Relaxed structures: amorphous SiO2/HfO2 with an oxide layer of 50% Dy and 50% Te

Each slab has the added oxide between SiO2 below and HfO2 above. Learned potentials melted, quenched and relaxed it. DFT then relaxed only its middle, for up to 12 steps.

A slab (Dy4Hf24O110Si24Te4), relaxed in r2SCAN:
166
Lattice="10.5 0 0 0 10.5 0 0 0 30" pbc="T T F"
O 6.755 5.609 5.499
O 3.919 6.022 5.489
O 9.316 6.219 5.506
O 10.026 8.776 5.505
O 8.464 3.611 5.673
O 1.366 6.71 5.671
O 8.96 0.891 5.888
Si 8.218 5.173 6.072
Si 10.4 7.28 6.073
O 2.693 2.35 6.186
O 5.055 3.831 6.24
Si 5.292 5.45 6.172
O 0.951 0.298 6.353
Si 9.948 10.167 6.356
Si 2.692 6.386 6.523
Si 8.991 2.382 6.592
O 4.995 1.237 6.88
Si 4.161 2.634 6.857
O 0.071 2.704 6.865
Si 1.38 1.749 6.951
O 3.12 7.67 7.417
O 5.401 6.365 7.539
O 5.299 9.043 7.491
O 2.547 5.173 7.616
O 8.339 5.241 7.691
O 10.437 7.407 7.704
O 8.08 2.36 7.946
O 9.418 9.768 7.854
Si 5.199 0.071 8.006
Si 4.609 7.704 8.074
O 3.86 3.095 8.38
O 1.715 1.569 8.515
O 6.625 0.3 8.714
Si 9.597 8.398 8.704
Si 3.162 4.442 8.944
O 3.906 0.121 8.985
O 8.208 7.57 8.973
Si 8.342 5.941 9.132
Si 7.614 1.51 9.227
Si 2.578 0.736 9.641
O 4.581 7.758 9.697
O 4.262 5.229 9.8
O 7.059 5.292 9.909
O 8.919 0.98 10.045
O 1.964 4.064 9.981
O 9.619 5.687 10.058
O 10.276 8.565 10.132
O 6.935 2.61 10.219
O 1.894 9.926 10.302
Si 4.106 6.57 10.689
O 2.783 1.766 10.877
Si 7.088 4.049 10.943
O 2.538 6.673 11.052
Si 1.814 3.032 11.224
Si 0.717 9.293 11.207
O 0.266 2.516 11.315
Si 9.69 1.317 11.437
Si 9.318 5.737 11.68
O 8.453 4.309 11.851
O 5.872 4.073 12.004
O 10.436 10.486 11.954
O 4.952 6.504 12.062
O 0.324 5.638 12.257
Si 1.554 6.677 12.34
O 8.591 7.007 12.289
O 1.131 8.252 12.389
O 8.512 1.579 12.517
O 2.303 3.645 12.637
Si 5.497 5.295 13.025
O 2.328 6.106 13.646
Si 2.727 4.519 13.945
O 6.692 5.762 13.939
Te 7.692 2.457 13.956
O 4.376 4.655 14.013
Dy 7.643 7.752 14.118
O 6.623 0.884 14.194
O 5.707 8.862 14.544
O 9.019 2.134 15.17
O 2.408 3.985 15.391
O 8.734 9.235 15.388
Te 5.424 10.454 15.416
O 0.781 7.574 15.75
O 8.413 6.558 15.879
Te 2.599 7.986 15.864
Te 7.405 4.824 16.205
O 5.923 5.945 16.569
Dy 8.948 0.562 16.695
O 6.119 3.212 16.673
Dy 4.096 4.569 16.753
Hf 9.57 7.996 16.756
O 2.627 9.575 16.846
O 6.657 10.305 16.776
O 2.906 6.552 17.074
O 10.422 9.714 17.447
O 7.879 4.691 18.084
O 7.963 8.396 18.356
O 7.892 1.171 18.542
O 2.712 4.465 18.532
O 10.267 7.29 18.495
O 2.612 1.358 18.583
O 0.023 1.472 18.57
O 5.37 1.21 18.724
O 5.297 4.585 18.733
O 5.194 8.392 18.701
Hf 1.516 10.12 18.692
Hf 6.559 2.897 18.838
O 0.188 4.596 18.751
Dy 6.503 6.582 18.788
Hf 1.509 6.281 18.932
O 2.162 8.208 19.021
Hf 6.57 9.96 18.994
Hf 1.401 2.937 19.142
Hf 9.287 8.15 20.124
Hf 3.996 1.222 20.226
Hf 9.255 1.192 20.163
O 8.13 3.066 20.172
Hf 9.299 4.767 20.203
Hf 3.87 8.226 20.241
Hf 4.038 4.651 20.288
O 8.152 6.431 20.259
O 2.878 6.318 20.398
O 0.138 9.92 20.395
O 8.098 9.921 20.386
O 2.885 10.058 20.37
O 2.841 2.946 20.591
O 5.439 2.928 20.643
O 0.122 2.894 20.721
O 0.212 6.408 20.704
O 5.335 6.455 20.659
O 5.393 9.982 20.688
O 4.257 1.186 22.322
O 9.507 1.191 22.319
O 4.261 4.687 22.322
O 9.51 4.692 22.321
O 4.263 8.192 22.325
O 9.514 8.184 22.323
O 1.532 1.185 22.515
O 6.781 1.187 22.519
O 1.536 4.687 22.517
O 6.785 4.688 22.516
O 1.54 8.186 22.516
O 6.788 8.185 22.518
Hf 0.418 2.937 22.803
Hf 5.667 2.937 22.806
Hf 0.42 6.437 22.806
Hf 5.671 6.436 22.806
Hf 0.42 9.934 22.802
Hf 5.668 9.935 22.807
Hf 3.003 1.185 23.904
Hf 8.252 1.187 23.904
Hf 3.003 4.684 23.906
Hf 8.255 4.687 23.905
Hf 3.006 8.185 23.907
Hf 8.257 8.185 23.906
O 1.854 2.934 24.332
O 4.294 2.936 24.274
O 7.104 2.938 24.333
O 9.545 2.939 24.272
O 1.857 6.436 24.336
O 4.298 6.434 24.275
O 7.108 6.436 24.335
O 9.548 6.436 24.278
O 1.855 9.934 24.331
O 4.298 9.937 24.28
O 7.106 9.935 24.332
O 9.547 9.938 24.27

A slab (Dy4Hf24O110Si24Te4), relaxed in r2SCAN:
166
Lattice="10.5 0 0 0 10.5 0 0 0 30" pbc="T T F"
O 9.346 1.275 5.447
O 10.116 6.56 5.433
O 10.09 9.16 5.363
O 9.196 4.045 5.579
O 2.081 8.043 5.673
Si 0.441 7.893 5.945
O 7.469 5.895 6.113
Si 9.2 10.285 6.139
Si 9.087 5.543 6.224
O 7.614 9.796 6.236
O 4.703 9.292 6.263
O 5.853 1.203 6.429
Si 9.341 2.633 6.368
O 4.55 5.86 6.42
Si 3.198 8.731 6.745
Si 6.062 10.117 6.775
O 5.995 3.833 6.89
Si 6.083 5.442 6.887
O 8.076 2.392 7.348
O 0.166 2.857 7.27
O 2.293 9.936 7.339
Si 6.465 2.39 7.373
O 10.027 10.475 7.544
Si 3.392 6.002 7.621
O 0.282 7.858 7.586
O 1.754 5.787 7.688
O 9.614 5.577 7.801
O 3.493 7.612 7.898
Si 1.002 10.329 8.239
O 6.267 6.156 8.33
Si 0.398 6.431 8.397
O 6.15 9.936 8.391
O 3.85 4.76 8.591
O 1.461 1.271 8.82
Si 0.568 2.601 8.812
O 6.029 2.026 8.89
O 1.392 3.832 9.414
Si 5.14 5.58 9.484
O 0.9 9.343 9.513
Si 5.879 0.539 9.583
O 9.874 2.4 9.927
O 4.314 0.361 10.022
O 0.499 6.266 9.986
O 4.656 6.899 10.303
Si 1.135 4.879 10.581
O 5.684 4.61 10.657
O 6.844 0.389 10.842
O 7.961 3.6 11.063
Si 0.783 9.608 11.112
Si 9.459 3.093 11.312
O 2.526 5.084 11.313
Si 3.583 0.022 11.417
O 1.991 0.155 11.454
O 9.885 10.251 11.494
O 10.466 4.367 11.622
Si 6.649 4.085 11.827
Si 4.711 7.566 11.786
O 3.974 8.994 11.823
O 1.036 8.226 11.899
O 6.228 7.79 12.274
Dy 8.129 0.18 12.481
O 4.004 1.207 12.455
O 9.41 2.234 12.716
O 5.959 2.923 12.714
O 4.088 6.461 12.848
O 7.176 5.223 12.911
Si 2.962 5.274 12.863
Dy 10.4 7.099 13.138
O 8.566 8.367 13.242
Si 4.499 2.464 13.286
O 3.594 3.825 13.341
Si 6.982 8.309 13.634
O 1.698 5.768 13.704
O 6.584 9.824 13.99
Te 9.964 3.034 14.597
O 3.462 9.349 14.648
O 4.662 1.861 14.803
Te 7.249 5.321 14.822
O 6.665 7.206 14.824
O 8.156 3.377 14.895
O 9.025 5.95 14.898
O 0.842 8.098 14.986
O 10.084 1.343 15.296
Te 2.628 7.615 15.407
Te 4.402 0.167 15.694
O 1.442 5.994 16.443
O 2.858 0.752 16.508
Dy 10.002 7.11 16.633
O 10.344 3.909 16.811
Dy 0.757 0.285 16.865
O 2.655 3.665 17.051
Si 1.322 4.542 17.113
O 2.542 8.505 17.075
O 9.861 9.136 17.181
O 0.593 1.807 18.491
O 0.408 7.105 18.631
O 8.078 7.501 18.735
O 4.821 2.301 18.769
O 8.068 2.26 18.775
O 1.19 4.599 18.812
O 8.108 4.76 18.814
O 4.746 7.561 18.809
O 4.724 10.049 18.825
O 4.799 4.82 18.851
Hf 9.761 3.377 19.024
Hf 3.207 3.546 18.994
Hf 3.066 8.815 19.043
O 1.178 9.811 18.988
O 8.032 10.013 19.005
Hf 9.749 8.774 19.218
Hf 6.452 3.489 19.27
Hf 6.41 8.722 19.286
Hf 1.066 0.883 20.32
Hf 4.633 0.913 20.346
O 2.791 2.021 20.283
Hf 0.985 6.136 20.316
Hf 4.612 6.181 20.343
Hf 8.147 6.151 20.345
O 2.731 7.276 20.3
Hf 8.125 0.945 20.401
O 9.865 2.115 20.636
O 6.393 2.074 20.713
O 2.943 4.781 20.734
O 9.881 4.756 20.701
O 6.407 7.301 20.694
O 6.406 4.787 20.834
O 9.798 7.34 20.785
O 2.974 10.04 20.791
O 9.867 10.095 20.824
O 6.313 10.036 20.856
O 1.119 0.692 22.482
O 4.631 0.687 22.486
O 8.131 0.691 22.484
O 1.114 5.94 22.479
O 4.63 5.937 22.481
O 8.119 5.942 22.482
O 1.12 3.416 22.672
O 4.623 3.411 22.67
O 8.12 3.415 22.674
O 1.125 8.666 22.668
O 4.628 8.664 22.674
O 8.126 8.665 22.679
Hf 2.871 4.53 22.96
Hf 6.372 4.534 22.965
Hf 9.869 4.535 22.963
Hf 2.876 9.782 22.965
Hf 6.379 9.782 22.968
Hf 9.876 9.787 22.966
Hf 1.121 1.949 24.064
Hf 4.624 1.949 24.065
Hf 8.123 1.949 24.065
Hf 1.122 7.2 24.059
Hf 4.625 7.196 24.062
Hf 8.125 7.197 24.066
O 2.873 0.658 24.433
O 6.379 0.659 24.437
O 9.876 0.658 24.439
O 2.872 5.907 24.424
O 6.374 5.907 24.438
O 9.87 5.908 24.434
O 2.872 3.098 24.49
O 6.369 3.1 24.494
O 9.871 3.101 24.492
O 2.873 8.347 24.49
O 6.373 8.349 24.496
O 9.879 8.35 24.492

A slab (Dy4Hf24O110Si24Te4), relaxed in r2SCAN:
166
Lattice="10.5 0 0 0 10.5 0 0 0 30" pbc="T T F"
O 8.869 8.301 5.406
O 10.175 5.834 5.528
O 0.759 0.532 5.664
O 0.396 3.266 5.709
O 6.502 7.397 5.654
O 6.655 10.052 5.656
O 6.299 2.237 5.793
O 8.28 4 5.808
O 0.887 8.255 5.968
Si 10.03 7.358 6.094
Si 7.415 8.677 6.051
Si 9.808 4.388 6.202
O 5.803 4.938 6.205
Si 6.811 3.659 6.399
Si 0.844 1.93 6.514
Si 6.358 0.833 6.638
Si 0.954 9.727 6.649
Si 6.037 6.415 6.849
O 2.39 1.992 7.077
O 2.43 9.941 7.317
O 4.859 0.7 7.354
O 7.738 0.859 7.536
O 4.779 7.23 7.491
O 10.222 1.77 7.714
O 9.678 7.114 7.657
O 7.6 8.695 7.693
O 10.159 9.803 7.671
Si 3.263 0.778 7.788
O 9.866 4.404 7.817
O 6.827 3.411 7.996
O 7.197 6.24 8.007
Si 9.21 0.554 8.183
Si 8.287 7.394 8.426
O 2.878 5.903 8.558
O 4.265 3.652 8.815
Si 3.914 7.117 8.834
Si 5.804 3.348 9.205
O 1.543 3.772 9.2
Si 10.478 4.166 9.259
O 3.242 0.871 9.397
Si 2.979 4.489 9.362
O 3.022 8.332 9.414
O 9.062 0.466 9.782
O 6.01 1.924 9.908
O 8.614 7.606 9.989
O 4.898 6.741 10.075
O 6.226 4.501 10.227
O 10.16 5.488 10.224
O 9.622 3.239 10.357
O 0.749 8.024 10.745
O 3.266 4.848 10.934
Si 2.315 8.377 10.893
Si 3.148 0.787 11.027
Si 9.69 7.929 11.199
Si 8.879 0.362 11.411
Si 9.41 4.546 11.356
Si 4.162 6.134 11.393
Si 6.013 1.525 11.479
O 2.469 9.864 11.463
O 2.307 1.992 11.61
O 4.64 0.727 11.72
O 7.3 0.624 11.786
Si 6.388 4.435 11.815
O 9.183 9.32 11.815
O 3.132 7.305 11.882
O 7.955 4.777 11.994
O 9.8 1.283 12.32
O 6.057 2.939 12.34
O 5.339 5.573 12.403
O 9.605 6.881 12.442
O 10.368 4.482 12.705
Dy 0.862 2.448 13.056
Si 10.03 5.878 13.66
O 0.872 6.255 14.444
O 2.602 2.503 14.608
O 8.825 5.589 14.643
O 6.051 7.301 15.246
O 0.062 2.759 15.335
Te 4.614 6.13 15.393
Te 6.865 9.59 15.353
O 7.484 0.898 15.516
Te 1.696 2.675 16.195
O 3.318 7.227 16.222
O 8.293 8.598 16.151
Dy 7.864 6.248 16.39
Hf 1.146 6.639 16.405
O 1.006 8.61 16.498
O 2.006 4.539 16.656
O 5.62 5.19 16.698
O 5.769 9.763 16.831
Te 8.494 1.843 16.946
O 9.614 0.364 17.049
O 9.858 6.763 17.314
O 7.903 4.327 17.612
Hf 9.812 8.991 17.675
Dy 2.869 9.029 17.843
O 7.351 1.243 18.428
O 1.856 6.813 18.391
O 1.07 10.175 18.55
O 4.708 8.436 18.714
O 4.17 0.456 18.805
Dy 2.842 4.679 18.806
Hf 6.102 4.812 18.786
O 9.606 2.546 18.851
O 4.498 5.982 18.911
O 7.651 6.337 18.857
O 7.957 9.075 18.861
Hf 6.047 9.944 18.944
O 4.755 3.317 19.015
Hf 9.068 4.641 19.317
O 0.627 4.705 19.423
O 10.138 8.34 19.842
O 7.298 3.733 20.048
O 2.486 3.02 20.14
Hf 4.143 1.804 20.203
Hf 0.949 6.688 20.206
Hf 8.018 1.945 20.342
Hf 7.846 7.61 20.349
O 2.415 8.417 20.317
Hf 0.57 2.556 20.44
Hf 4.461 7.338 20.377
Hf 0.985 9.801 20.421
O 6.137 0.964 20.696
O 6.137 8.695 20.661
O 9.826 0.732 20.821
O 9.458 6.124 20.81
O 2.405 0.683 20.907
O 2.703 5.911 20.874
O 6.12 6.102 20.852
O 9.498 3.455 21.102
O 0.845 2.001 22.49
O 4.348 1.996 22.489
O 7.853 2 22.494
O 4.35 7.246 22.499
O 7.856 7.249 22.498
O 0.848 7.251 22.502
O 0.852 4.724 22.698
O 4.348 4.72 22.688
O 7.853 4.723 22.693
O 0.852 9.971 22.69
O 4.353 9.969 22.684
O 7.856 9.972 22.688
Hf 2.603 0.586 22.97
Hf 6.104 0.587 22.973
Hf 9.603 0.59 22.976
Hf 2.601 5.838 22.985
Hf 6.1 5.837 22.979
Hf 9.602 5.84 22.986
Hf 0.85 3.248 24.08
Hf 4.349 3.249 24.075
Hf 7.851 3.251 24.08
Hf 0.853 8.505 24.085
Hf 4.354 8.503 24.08
Hf 7.855 8.503 24.08
O 2.598 1.955 24.441
O 6.1 1.956 24.446
O 9.6 1.958 24.451
O 2.602 4.397 24.513
O 6.097 4.397 24.503
O 9.6 4.4 24.512
O 2.603 7.21 24.456
O 6.106 7.207 24.451
O 9.602 7.21 24.46
O 6.104 9.649 24.501
O 2.606 9.652 24.503
O 9.604 9.654 24.508

A slab (Dy4Hf24O110Si24Te4), relaxed in r2SCAN:
166
Lattice="10.5 0 0 0 10.5 0 0 0 29" pbc="T T F"
O 4.819 0.511 5.027
O 2.461 5.691 5.19
O 5.513 8.206 5.178
O 7.657 6.452 5.332
O 1.726 8.403 5.293
O 7.354 10.024 5.294
O 10.147 10.12 5.267
O 2.208 0.648 5.355
O 3.628 3.132 5.381
O 5.112 5.533 5.367
O 10.402 6.494 5.56
Si 5.764 9.775 5.622
Si 3.611 1.467 5.703
Si 3.704 4.766 5.793
Si 6.106 6.777 5.77
Si 1.471 6.856 5.828
Si 1.202 9.896 5.773
Si 8.765 9.824 6.111
Si 8.962 6.721 6.302
O 8.879 8.307 6.707
O 5.441 9.821 7.229
O 8.666 0.412 7.301
O 3.866 1.414 7.304
O 8.414 3.063 7.449
O 3.632 4.993 7.414
O 1.766 6.825 7.437
O 6.324 6.992 7.376
O 1.096 9.805 7.377
O 8.94 5.704 7.582
Si 5.03 0.634 8.12
Si 7.987 1.631 8.098
O 6.371 1.542 8.171
Si 3.048 6.274 8.258
Si 8.961 4.293 8.379
O 4.09 7.516 8.457
O 0.04 3.918 8.739
Si 5.647 7.164 8.831
Si 0.933 9.623 9.014
O 0.504 8.087 9.348
O 7.76 4.307 9.505
O 4.767 0.164 9.62
O 8.464 1.698 9.621
O 2.386 5.656 9.568
O 5.609 5.765 9.651
O 2.353 9.957 9.693
O 10.444 0.122 9.829
Si 1.142 4.603 9.788
O 6.333 8.212 9.848
Si 6.299 4.424 10.243
O 2.031 3.351 10.314
O 4.956 3.391 10.254
O 8.716 7.276 10.321
Si 9.123 0.636 10.638
O 0.16 5.604 10.638
Si 10.336 7.233 10.562
Si 3.53 10.489 10.632
O 8.136 9.861 10.742
Si 7.618 8.352 10.839
Si 3.494 3.054 11.027
O 3.361 1.449 11.316
O 6.785 4.522 11.789
O 3.765 9.404 11.811
O 9.175 1.436 12.03
O 0.206 7.881 11.964
O 3.494 3.887 12.401
O 7.403 8.065 12.435
Dy 8.472 3.254 12.901
Dy 5.082 4.945 13.205
O 4.633 7.261 13.268
Si 4.013 8.801 13.293
O 0.151 3.444 13.428
Dy 9.532 7.788 13.688
O 6.325 3.242 13.988
O 5.186 9.544 14.102
O 2.595 8.971 14.169
Hf 6.464 7.973 14.272
Te 1.598 0.109 14.441
Te 1.248 4.51 14.444
O 0.053 5.959 14.42
O 7.804 6.366 14.45
O 10.448 9.777 14.351
O 7.885 9.162 14.979
O 8.505 3.436 15.232
O 4.298 5.222 15.263
Si 6.94 3.069 15.454
O 6.592 1.641 16.117
Dy 9.018 5.527 16.118
O 9.801 7.81 16.125
O 0.676 4.175 16.241
O 5.988 7.136 16.236
O 1.54 0.358 16.271
O 6.466 4.378 16.449
Si 5.325 5.643 16.358
Te 9.148 9.546 16.38
O 7.957 8.986 17.91
Te 6.336 1.01 18.032
O 5.033 5.714 17.987
O 5.164 2.553 18.114
O 10.321 5.909 18.081
O 5.231 9.247 18.091
O 10.449 9.393 18.131
O 10.445 2.252 18.15
O 2.442 2.416 18.188
O 7.682 5.837 18.194
O 2.326 5.899 18.188
Hf 1.084 4.062 18.333
O 2.426 9.262 18.31
Hf 1.261 0.632 18.407
O 7.662 2.499 18.372
Hf 6.341 7.663 18.389
Hf 1.135 7.6 18.559
Hf 6.426 4.166 18.702
Hf 3.905 9.375 19.646
O 4.962 0.696 19.703
Hf 3.751 2.396 19.709
Hf 3.664 5.846 19.716
Hf 9.061 5.885 19.734
Hf 9.175 2.252 19.756
O 10.174 4.109 19.841
Hf 9.041 9.385 19.752
O 4.924 7.498 19.859
O 10.312 0.545 19.971
O 4.918 4.178 20.02
O 10.211 7.626 19.988
O 7.773 0.547 20.105
O 2.478 0.651 20.12
O 2.366 4.129 20.124
O 7.634 7.681 20.12
O 7.686 4.218 20.246
O 2.385 7.542 20.187
O 3.575 2.366 21.829
O 8.828 2.366 21.847
O 3.571 5.865 21.828
O 8.823 5.87 21.846
O 3.576 9.379 21.83
O 8.832 9.376 21.847
O 1.046 2.366 22.033
O 6.302 2.368 22.039
O 1.043 5.865 22.03
O 6.297 5.87 22.033
O 1.048 9.368 22.035
O 6.303 9.371 22.038
Hf 2.163 0.618 22.315
Hf 7.417 0.619 22.332
Hf 2.159 4.116 22.313
Hf 7.413 4.119 22.329
Hf 2.158 7.617 22.311
Hf 7.412 7.619 22.33
Hf 4.822 2.368 23.42
Hf 10.08 2.364 23.43
Hf 4.821 5.868 23.417
Hf 10.077 5.864 23.429
Hf 4.825 9.371 23.418
Hf 10.082 9.366 23.43
O 3.532 0.623 23.791
O 8.786 0.619 23.808
O 0.725 4.115 23.848
O 3.528 4.119 23.786
O 5.968 4.121 23.847
O 8.782 4.117 23.803
O 0.725 7.612 23.845
O 3.529 7.62 23.78
O 5.967 7.618 23.848
O 8.782 7.619 23.803
O 0.729 0.615 23.85
O 5.972 0.618 23.852

A slab (Dy4Hf24O110Si24Te4), relaxed in r2SCAN:
166
Lattice="10.5 0 0 0 10.5 0 0 0 30" pbc="T T F"
O 3.032 5.545 5.399
O 1.016 7.548 5.433
O 3.666 2.724 5.475
O 10.329 9.98 5.624
O 8.821 7.913 5.7
O 6.169 8.656 5.824
O 4.324 0.111 5.86
O 1.853 0.997 6.007
O 9.912 2.078 6.12
O 6.963 6.157 6.064
Si 2.386 6.914 6.081
O 3.54 8.05 6.061
Si 10.304 8.427 6.102
Si 3.625 4.202 6.165
Si 3.38 1.358 6.327
Si 0.332 0.782 6.442
Si 7.364 7.682 6.367
Si 4.714 9.126 6.405
O 5.187 4.408 6.532
O 7.902 3.769 6.552
O 10.488 4.592 6.844
Si 6.7 4.818 6.91
Si 9.413 3.357 6.987
O 2.556 3.998 7.388
O 1.871 6.428 7.564
O 10.494 8.426 7.732
Si 1.29 4.928 7.8
O 3.558 1.579 7.934
O 0.295 0.471 8.046
O 7.48 7.823 7.967
O 4.841 9.188 8.006
O 9.469 2.91 8.548
O 6.757 5.049 8.521
Si 10.331 9.633 8.821
O 4.723 3.605 9.148
Si 4.124 2.131 9.349
O 0.861 4.595 9.287
O 8.816 9.586 9.349
O 4.391 6.144 9.386
Si 7.703 8.401 9.458
Si 5.071 9.797 9.506
Si 5.492 5.006 9.569
O 5.159 0.897 9.686
Si 10.028 3.767 9.806
Dy 2.608 7.215 9.85
O 6.411 9.143 10.058
O 0.785 9.343 10.128
O 8.927 4.805 10.268
O 3.829 9.193 10.407
O 3.047 2.265 10.546
O 8.044 7.208 10.45
O 10.438 2.748 10.933
O 6.368 5.143 10.96
Si 7.901 5.72 11.125
O 1.275 6.457 11.113
Si 0.619 9.541 11.82
O 3.465 4.478 12.022
Si 3.139 2.87 12.076
O 3.711 7.316 12.061
Si 3.667 8.964 12.071
O 0.124 0.531 12.17
Si 0.214 2.139 12.407
O 2.158 9.416 12.357
O 10.211 8.431 12.503
O 8.479 5.81 12.614
O 1.718 2.621 12.797
O 4.218 1.99 12.864
Si 3.492 5.858 12.947
Dy 0.226 6.323 12.901
O 4.738 9.83 12.859
O 6.601 1.192 13.454
O 9.731 2.73 13.503
Si 5.068 0.806 13.617
O 4.93 5.811 13.666
O 2.19 5.963 13.859
Te 8.087 7.9 14.021
Dy 7.82 2.523 14.571
Si 5.874 5.598 14.944
O 9.563 7.071 14.882
O 6.697 4.264 14.97
O 4.566 0.626 15.146
O 6.8 6.951 15.128
O 8.055 9.402 15.109
O 9.611 1.585 16.021
Te 0.498 2.862 16.182
O 4.826 5.723 16.233
O 7.071 1.438 16.346
O 9.918 4.346 16.525
O 4.139 2.977 16.586
Hf 8.523 10.476 16.751
Hf 5.232 1.124 16.978
O 10.107 9.238 17.041
Dy 10.252 6.991 17.077
Te 3.762 4.613 17.331
O 6.514 9.675 17.436
O 0.861 2.691 18.02
Te 6.356 7.882 17.971
O 4.284 0.151 18.513
O 8.743 7.722 18.52
O 4.458 7.804 18.493
O 5.607 2.318 18.605
O 0.747 5.571 18.587
O 8.648 0.099 18.749
O 1.362 7.995 18.662
O 4.989 5.006 18.755
O 8.325 2.729 18.911
O 8.264 5.221 18.891
O 1.378 0.034 18.991
Hf 9.983 3.99 19.067
Hf 2.99 9.252 19.205
Hf 10.195 9.322 19.185
Hf 6.71 3.849 19.378
O 6.549 7.709 19.88
O 3.168 2.465 20.195
Hf 4.871 1.333 20.307
Hf 1.304 6.582 20.303
Hf 8.408 6.644 20.328
Hf 8.277 1.269 20.392
Hf 1.491 1.497 20.392
Hf 4.625 6.486 20.39
O 10.33 2.611 20.467
O 3.067 7.816 20.625
O 10.124 7.809 20.615
O 3.025 5.338 20.745
O 6.596 0.108 20.769
O 10.049 5.258 20.802
O 6.516 5.38 20.834
O 3.176 10.471 20.849
O 10.013 0.049 20.863
O 6.577 2.636 20.887
O 1.324 1.198 22.475
O 4.831 1.2 22.47
O 8.334 1.194 22.479
O 1.32 6.445 22.475
O 4.83 6.445 22.471
O 8.326 6.444 22.475
O 1.325 3.92 22.664
O 4.827 3.923 22.664
O 8.325 3.916 22.664
O 1.329 9.173 22.667
O 4.833 9.175 22.655
O 8.335 9.17 22.666
Hf 3.075 5.041 22.957
Hf 6.579 5.041 22.958
Hf 10.074 5.04 22.957
Hf 3.082 10.292 22.953
Hf 6.585 10.292 22.953
Hf 10.081 10.293 22.964
Hf 4.828 7.71 24.048
Hf 1.327 2.456 24.056
Hf 4.829 2.458 24.053
Hf 8.327 2.456 24.06
Hf 1.325 7.707 24.056
Hf 8.328 7.705 24.057
O 3.083 1.168 24.421
O 6.579 1.169 24.423
O 10.082 1.167 24.436
O 3.076 6.42 24.421
O 6.579 6.419 24.427
O 10.076 6.416 24.427
O 3.076 3.609 24.484
O 6.576 3.61 24.488
O 10.075 3.608 24.485
O 3.082 8.859 24.478
O 6.576 8.86 24.479
O 10.079 8.857 24.492
